Relaxed structures from a DFT study of the reaction H* + H* → H2(g) (recombinative desorption) at neighbouring atoms of two dimers in one row (Si-H and Si-H) on otherwise clean Si0.75Ge0.25(001)-2×1

They can include metastable forms and reference structures, such as a clean host or a free molecule. Learned potentials proposed many of the starting structures, and made any amorphous part.

A slab (Ge28H34Si84), relaxed in r2SCAN+rVV10 with the first 64 atoms held:
146
Lattice="15.5313 0 0 0 15.5313 0 0 0 22.5" pbc="T T F"
H 1.941 0.808 6.033
H 5.824 0.808 6.033
H 9.707 0.808 6.033
H 13.59 0.77 6
H 1.941 3.074 6.033
H 5.824 3.074 6.033
H 9.707 3.074 6.033
H 13.59 3.112 6
H 1.941 4.691 6.033
H 5.824 4.691 6.033
H 9.707 4.653 6
H 13.59 4.653 6
H 1.941 6.957 6.033
H 5.824 6.957 6.033
H 9.707 6.995 6
H 13.59 6.995 6
H 1.941 8.536 6
H 5.824 8.574 6.033
H 9.707 8.574 6.033
H 13.59 8.574 6.033
H 5.824 10.84 6.033
H 9.707 10.84 6.033
H 13.59 10.84 6.033
H 1.941 10.878 6
H 1.941 12.457 6.033
H 5.824 12.457 6.033
H 9.707 12.457 6.033
H 13.59 12.457 6.033
H 1.941 14.723 6.033
H 5.824 14.723 6.033
H 9.707 14.723 6.033
H 13.59 14.723 6.033
Si 1.941 1.941 7
Si 5.824 1.941 7
Si 9.707 1.941 7
Ge 13.59 1.941 7
Si 1.941 5.824 7
Si 5.824 5.824 7
Ge 9.707 5.824 7
Ge 13.59 5.824 7
Ge 1.941 9.707 7
Si 5.824 9.707 7
Si 9.707 9.707 7
Si 13.59 9.707 7
Si 1.941 13.59 7
Si 5.824 13.59 7
Si 9.707 13.59 7
Si 13.59 13.59 7
Si 0 1.941 8.373
Ge 3.883 1.941 8.373
Si 7.766 1.941 8.373
Si 11.649 1.941 8.373
Ge 0 5.824 8.373
Si 3.883 5.824 8.373
Si 7.766 5.824 8.373
Si 11.649 5.824 8.373
Si 0 9.707 8.373
Si 3.883 9.707 8.373
Si 7.766 9.707 8.373
Si 11.649 9.707 8.373
Ge 0 13.59 8.373
Ge 3.883 13.59 8.373
Si 7.766 13.59 8.373
Si 11.649 13.59 8.373
Si 7.71 -0.001 9.731
Si 15.487 0.027 9.741
Si 3.921 3.905 9.737
Si 7.726 3.884 9.712
Si 11.714 3.884 9.716
Si 3.896 7.768 9.723
Si 15.521 7.79 9.73
Si 0.007 11.62 9.732
Si 3.919 11.626 9.726
Si 7.763 11.645 9.705
Si 11.674 11.644 9.715
Ge 11.664 0 9.764
Si 15.509 3.855 9.752
Ge 7.727 7.775 9.785
Ge 11.662 7.771 9.755
Ge 3.897 15.527 9.818
Si 9.65 0.008 11.034
Si 1.96 3.878 11.002
Ge 9.722 3.906 11.019
Si 1.934 7.77 11.006
Si 1.971 11.635 10.999
Si 9.714 11.635 10.993
Si 5.834 3.884 11.149
Si 9.716 7.794 11.108
Si 1.874 15.528 11.06
Si 13.607 0.022 11.197
Si 13.602 3.858 11.186
Si 5.763 7.761 11.187
Ge 13.627 7.766 11.218
Ge 13.611 11.634 11.187
Ge 5.85 11.666 11.183
Si 5.841 15.509 11.224
Si 1.925 1.952 12.343
Si 1.924 5.82 12.321
Si 1.948 9.709 12.336
Si 1.948 13.562 12.341
Si 9.633 13.573 12.292
Si 9.7 1.932 12.37
Si 9.772 5.851 12.392
Si 9.712 9.766 12.414
Si 13.55 1.938 12.6
Ge 5.784 1.956 12.614
Ge 5.781 5.808 12.607
Ge 5.808 9.677 12.646
Si 13.612 9.705 12.649
Si 5.836 13.606 12.637
Si 13.678 13.618 12.555
Ge 13.567 5.777 12.679
Ge 11.611 13.586 13.789
Ge 0.06 1.847 13.915
Ge 7.859 1.816 13.946
Si 11.538 2.048 13.883
Si 3.722 2.092 13.881
Si 3.717 5.71 13.878
Si 11.501 5.806 13.948
Si 0.133 5.927 13.88
Ge 7.882 5.927 13.907
Si 11.613 9.505 13.922
Si 0.12 9.606 13.87
Si 7.883 9.666 13.895
Si 3.739 9.802 13.9
Si 3.786 13.462 13.851
Si 7.884 13.631 13.862
Si 0.123 13.677 13.881
Si 10.58 0.037 14.597
Si 2.861 7.763 14.606
Si 10.78 11.534 14.599
Si 0.983 11.642 14.623
Si 1.013 3.904 14.652
Ge 2.895 15.523 14.663
Ge 8.849 3.873 14.778
Si 8.432 11.65 15.012
Si 8.614 7.826 15.166
Si 3.238 3.898 15.348
Si 11.155 3.89 15.336
Si 0.644 7.769 15.305
Si 8.388 15.435 15.339
Si 0.599 15.486 15.373
Ge 11.092 7.699 15.463
Ge 3.278 11.654 15.458
H 7.919 7.819 16.487
H 8.155 11.688 16.477

A slab (Ge28H34Si84), relaxed in r2SCAN+rVV10 with the first 64 atoms held:
146
Lattice="15.5313 0 0 0 15.5313 0 0 0 22.5" pbc="T T F"
H 1.941 0.808 6.033
H 5.824 0.808 6.033
H 9.707 0.808 6.033
H 13.59 0.77 6
H 1.941 3.074 6.033
H 5.824 3.074 6.033
H 9.707 3.074 6.033
H 13.59 3.112 6
H 1.941 4.691 6.033
H 5.824 4.691 6.033
H 9.707 4.653 6
H 13.59 4.653 6
H 1.941 6.957 6.033
H 5.824 6.957 6.033
H 9.707 6.995 6
H 13.59 6.995 6
H 1.941 8.536 6
H 5.824 8.574 6.033
H 9.707 8.574 6.033
H 13.59 8.574 6.033
H 5.824 10.84 6.033
H 9.707 10.84 6.033
H 13.59 10.84 6.033
H 1.941 10.878 6
H 1.941 12.457 6.033
H 5.824 12.457 6.033
H 9.707 12.457 6.033
H 13.59 12.457 6.033
H 1.941 14.723 6.033
H 5.824 14.723 6.033
H 9.707 14.723 6.033
H 13.59 14.723 6.033
Si 1.941 1.941 7
Si 5.824 1.941 7
Si 9.707 1.941 7
Ge 13.59 1.941 7
Si 1.941 5.824 7
Si 5.824 5.824 7
Ge 9.707 5.824 7
Ge 13.59 5.824 7
Ge 1.941 9.707 7
Si 5.824 9.707 7
Si 9.707 9.707 7
Si 13.59 9.707 7
Si 1.941 13.59 7
Si 5.824 13.59 7
Si 9.707 13.59 7
Si 13.59 13.59 7
Si 0 1.941 8.373
Ge 3.883 1.941 8.373
Si 7.766 1.941 8.373
Si 11.649 1.941 8.373
Ge 0 5.824 8.373
Si 3.883 5.824 8.373
Si 7.766 5.824 8.373
Si 11.649 5.824 8.373
Si 0 9.707 8.373
Si 3.883 9.707 8.373
Si 7.766 9.707 8.373
Si 11.649 9.707 8.373
Ge 0 13.59 8.373
Ge 3.883 13.59 8.373
Si 7.766 13.59 8.373
Si 11.649 13.59 8.373
Si 7.748 -0.001 9.733
Si 15.516 0.028 9.742
Si 3.882 3.907 9.746
Si 7.682 3.888 9.713
Si 11.674 3.881 9.715
Si 15.477 3.855 9.745
Si 0.027 7.791 9.734
Si 3.935 7.767 9.717
Si 3.878 11.626 9.733
Si 7.735 11.644 9.711
Si 11.653 11.646 9.709
Si 15.506 11.624 9.731
Ge 3.938 0 9.803
Ge 11.7 -0.001 9.767
Ge 7.756 7.767 9.781
Ge 11.693 7.769 9.76
Si 1.927 0.012 11.036
Si 1.905 3.878 11.013
Ge 9.669 3.891 11.016
Si 1.988 7.771 11.002
Si 1.92 11.648 11.011
Si 9.691 11.615 10.986
Si 9.695 15.529 11.044
Si 9.748 7.76 11.109
Si 13.647 0.017 11.207
Si 13.56 3.85 11.167
Si 5.786 3.9 11.163
Si 5.803 7.754 11.186
Ge 13.671 7.779 11.224
Ge 13.574 11.644 11.186
Ge 5.804 11.662 11.186
Si 5.883 15.525 11.21
Si 1.927 1.944 12.346
Si 1.93 5.825 12.325
Si 1.941 9.709 12.336
Si 9.686 13.548 12.298
Si 1.937 13.597 12.331
Si 9.688 1.923 12.378
Si 9.707 5.821 12.415
Si 9.713 9.737 12.39
Si 13.546 1.943 12.592
Ge 5.782 1.959 12.608
Ge 5.813 5.824 12.639
Ge 13.596 5.769 12.649
Ge 5.815 9.671 12.647
Si 5.803 13.62 12.611
Si 13.656 13.618 12.58
Si 13.616 9.72 12.653
Si 7.853 13.564 13.814
Ge 11.592 13.706 13.837
Si 3.723 1.851 13.887
Si 11.529 1.87 13.863
Ge 0.051 2.044 13.907
Si 0.144 5.711 13.893
Si 3.731 5.927 13.877
Si 11.543 5.908 13.925
Si 3.738 9.555 13.892
Si 11.595 9.56 13.896
Si 7.895 9.67 13.886
Si 0.124 9.822 13.879
Si 0.12 13.479 13.867
Si 3.764 13.733 13.851
Ge 7.834 2.095 13.98
Ge 7.904 5.818 13.973
Si 8.783 0.031 14.603
Si 2.86 3.893 14.612
Si 10.664 3.897 14.648
Si 0.989 7.769 14.612
Si 10.842 11.607 14.61
Si 0.981 15.511 14.638
Ge 2.901 11.652 14.663
Si 8.492 11.645 15.018
Si 8.555 7.805 15.148
Si 11.005 0.029 15.302
Si 3.204 7.743 15.326
Si 0.599 11.655 15.34
Si 0.654 3.911 15.372
Ge 3.277 0.006 15.461
Ge 11.048 7.759 15.47
Ge 8.41 3.934 15.582
H 7.906 7.85 16.494
H 8.167 11.698 16.472

A slab (Ge28H34Si84), relaxed in r2SCAN+rVV10 with the first 64 atoms held:
146
Lattice="15.5313 0 0 0 15.5313 0 0 0 25" pbc="T T F"
H 1.941 0.808 6.032
H 5.824 0.808 6.032
H 9.707 0.808 6.032
H 13.59 0.77 6
H 1.941 3.074 6.032
H 5.824 3.074 6.032
H 9.707 3.074 6.032
H 13.59 3.112 6
H 1.941 4.691 6.032
H 5.824 4.691 6.032
H 9.707 4.653 6
H 13.59 4.653 6
H 1.941 6.957 6.032
H 5.824 6.957 6.032
H 9.707 6.995 6
H 13.59 6.995 6
H 1.941 8.536 6
H 5.824 8.574 6.032
H 9.707 8.574 6.032
H 13.59 8.574 6.032
H 5.824 10.84 6.032
H 9.707 10.84 6.032
H 13.59 10.84 6.032
H 1.941 10.878 6
H 1.941 12.457 6.032
H 5.824 12.457 6.032
H 9.707 12.457 6.032
H 13.59 12.457 6.032
H 1.941 14.723 6.032
H 5.824 14.723 6.032
H 9.707 14.723 6.032
H 13.59 14.723 6.032
Si 1.941 1.941 7
Si 5.824 1.941 7
Si 9.707 1.941 7
Ge 13.59 1.941 7
Si 1.941 5.824 7
Si 5.824 5.824 7
Ge 9.707 5.824 7
Ge 13.59 5.824 7
Ge 1.941 9.707 7
Si 5.824 9.707 7
Si 9.707 9.707 7
Si 13.59 9.707 7
Si 1.941 13.59 7
Si 5.824 13.59 7
Si 9.707 13.59 7
Si 13.59 13.59 7
Si 0 1.941 8.373
Ge 3.883 1.941 8.373
Si 7.766 1.941 8.373
Si 11.649 1.941 8.373
Ge 0 5.824 8.373
Si 3.883 5.824 8.373
Si 7.766 5.824 8.373
Si 11.649 5.824 8.373
Si 0 9.707 8.373
Si 3.883 9.707 8.373
Si 7.766 9.707 8.373
Si 11.649 9.707 8.373
Ge 0 13.59 8.373
Ge 3.883 13.59 8.373
Si 7.766 13.59 8.373
Si 11.649 13.59 8.373
Si 7.748 -0.001 9.732
Si 15.516 0.028 9.742
Si 3.882 3.907 9.746
Si 7.682 3.888 9.713
Si 11.674 3.881 9.715
Si 15.477 3.855 9.745
Si 0.027 7.791 9.734
Si 3.935 7.767 9.717
Si 3.878 11.626 9.732
Si 7.735 11.644 9.711
Si 11.653 11.646 9.709
Si 15.506 11.624 9.731
Ge 3.938 0 9.803
Ge 11.7 -0.001 9.767
Ge 7.756 7.767 9.781
Ge 11.693 7.769 9.761
Si 1.927 0.012 11.037
Si 1.904 3.879 11.012
Ge 9.669 3.892 11.016
Si 1.988 7.77 11.003
Si 1.92 11.647 11.011
Si 9.691 11.615 10.986
Si 9.695 15.53 11.044
Si 9.748 7.761 11.11
Si 13.647 0.017 11.207
Si 13.56 3.85 11.167
Si 5.786 3.9 11.163
Si 5.803 7.753 11.186
Ge 13.671 7.778 11.224
Ge 13.574 11.644 11.186
Ge 5.804 11.662 11.186
Si 5.883 15.525 11.21
Si 1.927 1.945 12.345
Si 1.93 5.825 12.326
Si 1.941 9.709 12.336
Si 9.686 13.549 12.297
Si 1.937 13.597 12.331
Si 9.687 1.923 12.379
Si 9.707 5.822 12.414
Si 9.713 9.739 12.391
Si 13.546 1.943 12.592
Ge 5.782 1.959 12.608
Ge 5.813 5.824 12.639
Ge 13.597 5.768 12.649
Ge 5.814 9.671 12.646
Si 5.803 13.62 12.61
Si 13.656 13.617 12.58
Si 13.616 9.72 12.654
Si 7.853 13.565 13.813
Ge 11.59 13.703 13.836
Si 3.723 1.852 13.886
Si 11.529 1.867 13.863
Ge 0.051 2.044 13.907
Si 0.144 5.71 13.894
Si 3.731 5.927 13.877
Si 11.543 5.905 13.925
Si 3.738 9.555 13.892
Si 11.595 9.558 13.898
Si 7.894 9.67 13.886
Si 0.124 9.822 13.88
Si 0.12 13.478 13.868
Si 3.764 13.734 13.851
Ge 7.834 2.095 13.981
Ge 7.904 5.818 13.973
Si 8.784 0.032 14.602
Si 2.859 3.893 14.611
Si 10.664 3.895 14.648
Si 0.989 7.768 14.612
Si 10.841 11.604 14.61
Si 0.98 15.511 14.637
Ge 2.901 11.652 14.663
Si 8.491 11.645 15.018
Si 8.553 7.805 15.148
Si 11.005 0.027 15.302
Si 3.204 7.743 15.327
Si 0.599 11.654 15.341
Si 0.654 3.911 15.373
Ge 3.276 0.007 15.461
Ge 11.047 7.756 15.469
Ge 8.409 3.934 15.582
H 7.905 7.85 16.494
H 8.165 11.699 16.472

A slab (Ge28H32Si84), relaxed in r2SCAN+rVV10 with the first 64 atoms held:
144
Lattice="15.5313 0 0 0 15.5313 0 0 0 25" pbc="T T F"
H 1.941 0.808 6.032
H 5.824 0.808 6.032
H 9.707 0.808 6.032
H 13.59 0.77 6
H 1.941 3.074 6.032
H 5.824 3.074 6.032
H 9.707 3.074 6.032
H 13.59 3.112 6
H 1.941 4.691 6.032
H 5.824 4.691 6.032
H 9.707 4.653 6
H 13.59 4.653 6
H 1.941 6.957 6.032
H 5.824 6.957 6.032
H 9.707 6.995 6
H 13.59 6.995 6
H 1.941 8.536 6
H 5.824 8.574 6.032
H 9.707 8.574 6.032
H 13.59 8.574 6.032
H 5.824 10.84 6.032
H 9.707 10.84 6.032
H 13.59 10.84 6.032
H 1.941 10.878 6
H 1.941 12.457 6.032
H 5.824 12.457 6.032
H 9.707 12.457 6.032
H 13.59 12.457 6.032
H 1.941 14.723 6.032
H 5.824 14.723 6.032
H 9.707 14.723 6.032
H 13.59 14.723 6.032
Si 1.941 1.941 7
Si 5.824 1.941 7
Si 9.707 1.941 7
Ge 13.59 1.941 7
Si 1.941 5.824 7
Si 5.824 5.824 7
Ge 9.707 5.824 7
Ge 13.59 5.824 7
Ge 1.941 9.707 7
Si 5.824 9.707 7
Si 9.707 9.707 7
Si 13.59 9.707 7
Si 1.941 13.59 7
Si 5.824 13.59 7
Si 9.707 13.59 7
Si 13.59 13.59 7
Si 0 1.941 8.373
Ge 3.883 1.941 8.373
Si 7.766 1.941 8.373
Si 11.649 1.941 8.373
Ge 0 5.824 8.373
Si 3.883 5.824 8.373
Si 7.766 5.824 8.373
Si 11.649 5.824 8.373
Si 0 9.707 8.373
Si 3.883 9.707 8.373
Si 7.766 9.707 8.373
Si 11.649 9.707 8.373
Ge 0 13.59 8.373
Ge 3.883 13.59 8.373
Si 7.766 13.59 8.373
Si 11.649 13.59 8.373
Si 7.753 0.002 9.733
Si 15.518 0.025 9.747
Si 3.88 3.906 9.743
Si 7.68 3.888 9.71
Si 11.675 3.884 9.714
Si 15.478 3.854 9.745
Si 0.025 7.793 9.736
Si 3.935 7.77 9.719
Si 3.878 11.627 9.736
Si 7.73 11.645 9.712
Si 11.647 11.646 9.713
Si 15.502 11.624 9.735
Ge 11.706 0.001 9.765
Ge 7.75 7.762 9.769
Ge 11.701 7.765 9.753
Ge 3.949 15.528 9.811
Si 1.934 0.01 11.038
Si 9.702 0 11.035
Si 1.905 3.877 11.013
Ge 9.666 3.886 11.011
Si 1.987 7.775 11.003
Si 9.682 11.632 10.991
Si 1.918 11.65 11.014
Si 9.742 7.758 11.076
Si 13.647 0.007 11.216
Si 13.562 3.847 11.168
Si 5.784 3.888 11.156
Si 5.81 7.77 11.185
Ge 13.669 7.79 11.233
Ge 13.568 11.647 11.194
Ge 5.803 11.673 11.192
Si 5.898 15.512 11.226
Si 1.931 1.943 12.346
Si 1.93 5.827 12.32
Si 1.94 9.71 12.339
Si 1.941 13.598 12.338
Si 9.689 13.57 12.309
Si 9.695 1.927 12.372
Si 9.729 5.83 12.4
Si 9.729 9.713 12.355
Si 13.55 1.938 12.592
Ge 5.789 1.955 12.611
Ge 5.785 5.826 12.608
Ge 13.611 5.771 12.645
Si 5.844 13.611 12.647
Si 13.637 13.611 12.604
Ge 5.829 9.684 12.656
Si 13.6 9.73 12.673
Si 3.73 1.847 13.887
Si 11.536 1.85 13.865
Ge 0.057 2.039 13.907
Si 0.153 5.713 13.896
Si 3.724 5.928 13.876
Si 11.557 5.904 13.919
Si 3.743 9.563 13.891
Si 11.556 9.599 13.897
Si 0.121 9.826 13.887
Si 7.914 9.827 13.9
Si 0.117 13.476 13.874
Si 7.899 13.474 13.865
Si 3.78 13.731 13.85
Ge 11.567 13.691 13.868
Ge 7.85 2.065 13.971
Ge 7.858 5.756 13.965
Si 2.863 3.887 14.608
Si 0.996 7.775 14.612
Si 10.651 11.623 14.617
Si 0.985 15.505 14.642
Si 8.777 15.518 14.606
Si 10.694 3.882 14.655
Si 8.788 7.811 14.664
Ge 2.904 11.658 14.663
Si 10.996 0.028 15.323
Si 3.213 7.748 15.324
Si 0.604 11.656 15.348
Si 8.426 11.663 15.334
Si 0.661 3.909 15.369
Ge 3.282 0.003 15.46
Ge 11.085 7.766 15.478
Ge 8.425 3.902 15.595

A slab (Ge28H32Si84), relaxed in r2SCAN+rVV10 with the first 64 atoms held:
144
Lattice="15.5313 0 0 0 15.5313 0 0 0 25" pbc="T T F"
H 1.941 0.808 6.032
H 5.824 0.808 6.032
H 9.707 0.808 6.032
H 13.59 0.77 6
H 1.941 3.074 6.032
H 5.824 3.074 6.032
H 9.707 3.074 6.032
H 13.59 3.112 6
H 1.941 4.691 6.032
H 5.824 4.691 6.032
H 9.707 4.653 6
H 13.59 4.653 6
H 1.941 6.957 6.032
H 5.824 6.957 6.032
H 9.707 6.995 6
H 13.59 6.995 6
H 1.941 8.536 6
H 5.824 8.574 6.032
H 9.707 8.574 6.032
H 13.59 8.574 6.032
H 5.824 10.84 6.032
H 9.707 10.84 6.032
H 13.59 10.84 6.032
H 1.941 10.878 6
H 1.941 12.457 6.032
H 5.824 12.457 6.032
H 9.707 12.457 6.032
H 13.59 12.457 6.032
H 1.941 14.723 6.032
H 5.824 14.723 6.032
H 9.707 14.723 6.032
H 13.59 14.723 6.032
Si 1.941 1.941 7
Si 5.824 1.941 7
Si 9.707 1.941 7
Ge 13.59 1.941 7
Si 1.941 5.824 7
Si 5.824 5.824 7
Ge 9.707 5.824 7
Ge 13.59 5.824 7
Ge 1.941 9.707 7
Si 5.824 9.707 7
Si 9.707 9.707 7
Si 13.59 9.707 7
Si 1.941 13.59 7
Si 5.824 13.59 7
Si 9.707 13.59 7
Si 13.59 13.59 7
Si 0 1.941 8.373
Ge 3.883 1.941 8.373
Si 7.766 1.941 8.373
Si 11.649 1.941 8.373
Ge 0 5.824 8.373
Si 3.883 5.824 8.373
Si 7.766 5.824 8.373
Si 11.649 5.824 8.373
Si 0 9.707 8.373
Si 3.883 9.707 8.373
Si 7.766 9.707 8.373
Si 11.649 9.707 8.373
Ge 0 13.59 8.373
Ge 3.883 13.59 8.373
Si 7.766 13.59 8.373
Si 11.649 13.59 8.373
Si 7.709 0.002 9.731
Si 15.477 0.025 9.75
Si 3.926 3.906 9.74
Si 7.727 3.886 9.713
Si 11.725 3.884 9.708
Si 15.518 3.855 9.747
Si 3.886 7.77 9.724
Si 15.506 7.794 9.738
Si 0.013 11.623 9.733
Si 3.927 11.625 9.732
Si 7.776 11.647 9.71
Si 11.691 11.648 9.71
Ge 11.665 -0.001 9.766
Ge 7.696 7.763 9.766
Ge 11.644 7.767 9.754
Ge 3.894 15.526 9.82
Si 1.963 3.878 11.004
Ge 9.734 3.887 11.005
Si 1.924 7.775 11.007
Si 1.977 11.637 11.001
Si 9.738 11.646 10.988
Si 9.648 15.53 11.03
Si 9.671 7.772 11.074
Si 1.871 15.526 11.062
Si 13.597 0.012 11.217
Si 13.613 3.85 11.173
Si 5.839 3.888 11.159
Si 5.751 7.767 11.193
Ge 13.6 7.793 11.23
Ge 5.865 11.666 11.192
Ge 13.624 11.653 11.19
Si 5.841 15.507 11.226
Si 1.929 1.951 12.345
Si 1.923 5.824 12.318
Si 1.946 9.712 12.34
Si 9.721 9.73 12.349
Si 1.952 13.562 12.347
Si 9.696 13.578 12.312
Si 9.708 1.924 12.358
Si 9.724 5.837 12.382
Si 13.551 1.944 12.601
Ge 5.788 1.953 12.617
Ge 5.775 5.817 12.619
Ge 13.598 5.78 12.65
Si 5.85 13.605 12.646
Si 13.642 13.615 12.601
Ge 5.823 9.683 12.662
Si 13.594 9.735 12.666
Ge 0.06 1.847 13.913
Ge 7.871 1.807 13.936
Si 3.724 2.09 13.884
Si 11.538 2.062 13.876
Si 3.708 5.717 13.882
Si 11.533 5.672 13.911
Si 0.141 5.931 13.886
Ge 7.867 5.976 13.944
Si 0.114 9.625 13.871
Si 7.913 9.6 13.91
Si 3.741 9.806 13.907
Si 11.544 9.85 13.873
Si 3.793 13.462 13.858
Ge 11.579 13.499 13.863
Si 0.117 13.679 13.882
Si 7.905 13.667 13.875
Si 10.659 0.024 14.604
Si 2.854 7.77 14.61
Si 8.792 11.636 14.606
Si 0.992 11.654 14.63
Si 1.013 3.902 14.651
Ge 10.695 7.77 14.7
Ge 2.895 15.522 14.669
Ge 8.802 3.887 14.784
Si 3.235 3.9 15.346
Si 0.634 7.783 15.304
Si 11.012 11.644 15.35
Si 11.127 3.86 15.394
Si 8.405 7.831 15.422
Si 0.597 15.488 15.374
Si 8.453 15.458 15.358
Ge 3.286 11.656 15.467

A slab (Ge28H36Si84), relaxed in r2SCAN+rVV10 with the first 64 atoms held:
148
Lattice="15.5313 0 0 0 15.5313 0 0 0 25" pbc="T T F"
H 1.941 0.808 6.032
H 5.824 0.808 6.032
H 9.707 0.808 6.032
H 13.59 0.77 6
H 1.941 3.074 6.032
H 5.824 3.074 6.032
H 9.707 3.074 6.032
H 13.59 3.112 6
H 1.941 4.691 6.032
H 5.824 4.691 6.032
H 9.707 4.653 6
H 13.59 4.653 6
H 1.941 6.957 6.032
H 5.824 6.957 6.032
H 9.707 6.995 6
H 13.59 6.995 6
H 1.941 8.536 6
H 5.824 8.574 6.032
H 9.707 8.574 6.032
H 13.59 8.574 6.032
H 5.824 10.84 6.032
H 9.707 10.84 6.032
H 13.59 10.84 6.032
H 1.941 10.878 6
H 1.941 12.457 6.032
H 5.824 12.457 6.032
H 9.707 12.457 6.032
H 13.59 12.457 6.032
H 1.941 14.723 6.032
H 5.824 14.723 6.032
H 9.707 14.723 6.032
H 13.59 14.723 6.032
Si 1.941 1.941 7
Si 5.824 1.941 7
Si 9.707 1.941 7
Ge 13.59 1.941 7
Si 1.941 5.824 7
Si 5.824 5.824 7
Ge 9.707 5.824 7
Ge 13.59 5.824 7
Ge 1.941 9.707 7
Si 5.824 9.707 7
Si 9.707 9.707 7
Si 13.59 9.707 7
Si 1.941 13.59 7
Si 5.824 13.59 7
Si 9.707 13.59 7
Si 13.59 13.59 7
Si 0 1.941 8.373
Ge 3.883 1.941 8.373
Si 7.766 1.941 8.373
Si 11.649 1.941 8.373
Ge 0 5.824 8.373
Si 3.883 5.824 8.373
Si 7.766 5.824 8.373
Si 11.649 5.824 8.373
Si 0 9.707 8.373
Si 3.883 9.707 8.373
Si 7.766 9.707 8.373
Si 11.649 9.707 8.373
Ge 0 13.59 8.373
Ge 3.883 13.59 8.373
Si 7.766 13.59 8.373
Si 11.649 13.59 8.373
Si 7.755 0.003 9.736
Si 15.512 0.026 9.75
Si 3.885 3.906 9.745
Si 7.686 3.887 9.713
Si 11.676 3.881 9.712
Si 15.482 3.853 9.743
Si 0.021 7.793 9.737
Si 3.931 7.768 9.719
Si 3.88 11.627 9.736
Si 7.74 11.644 9.712
Si 11.655 11.646 9.709
Si 15.506 11.625 9.732
Ge 3.943 -0.001 9.808
Ge 11.698 0 9.771
Ge 7.742 7.762 9.766
Ge 11.685 7.767 9.756
Si 1.93 0.01 11.038
Si 1.908 3.877 11.011
Ge 9.674 3.878 11.015
Si 1.983 7.773 11.004
Si 9.696 11.628 10.987
Si 1.92 11.65 11.014
Si 9.724 7.767 11.08
Si 9.696 15.526 11.054
Si 13.641 0.005 11.222
Si 13.565 3.84 11.161
Si 5.789 3.894 11.163
Si 5.803 7.759 11.186
Ge 13.658 7.794 11.227
Ge 5.81 11.667 11.188
Ge 13.577 11.655 11.188
Si 5.893 15.52 11.218
Si 1.933 1.945 12.345
Si 1.93 5.825 12.322
Si 1.942 9.71 12.339
Si 9.727 9.722 12.35
Si 1.941 13.599 12.338
Si 9.717 13.557 12.307
Si 9.695 1.926 12.394
Si 9.693 5.828 12.374
Si 13.55 1.94 12.597
Ge 5.791 1.957 12.616
Ge 5.804 5.822 12.63
Ge 13.622 5.768 12.627
Ge 5.827 9.679 12.648
Si 5.83 13.616 12.627
Si 13.626 13.612 12.613
Si 13.609 9.734 12.661
Si 11.55 9.73 13.848
Si 7.892 13.548 13.826
Si 11.544 1.845 13.889
Si 3.729 1.85 13.889
Ge 0.059 2.041 13.904
Si 0.152 5.707 13.897
Si 11.545 5.82 13.858
Si 3.727 5.925 13.876
Si 3.745 9.56 13.89
Si 7.926 9.722 13.868
Si 0.123 9.828 13.883
Si 0.113 13.476 13.869
Ge 11.546 13.639 13.86
Si 3.778 13.732 13.852
Ge 7.846 2.073 13.994
Ge 7.901 5.787 13.956
Si 8.815 0.016 14.62
Si 2.858 3.889 14.611
Si 0.989 7.773 14.609
Si 0.984 15.504 14.635
Si 10.636 3.841 14.68
Ge 2.909 11.656 14.667
Si 8.485 7.807 15.108
Ge 10.925 7.779 15.11
Si 8.542 11.654 15.076
Si 10.947 11.65 15.075
Si 3.204 7.745 15.322
Si 0.608 11.658 15.343
Si 11.029 15.529 15.302
Si 0.652 3.905 15.377
Ge 3.279 0.004 15.46
Ge 8.382 3.925 15.597
H 7.981 7.849 16.512
H 11.521 7.765 16.525
H 11.464 11.644 16.474
H 7.99 11.679 16.461
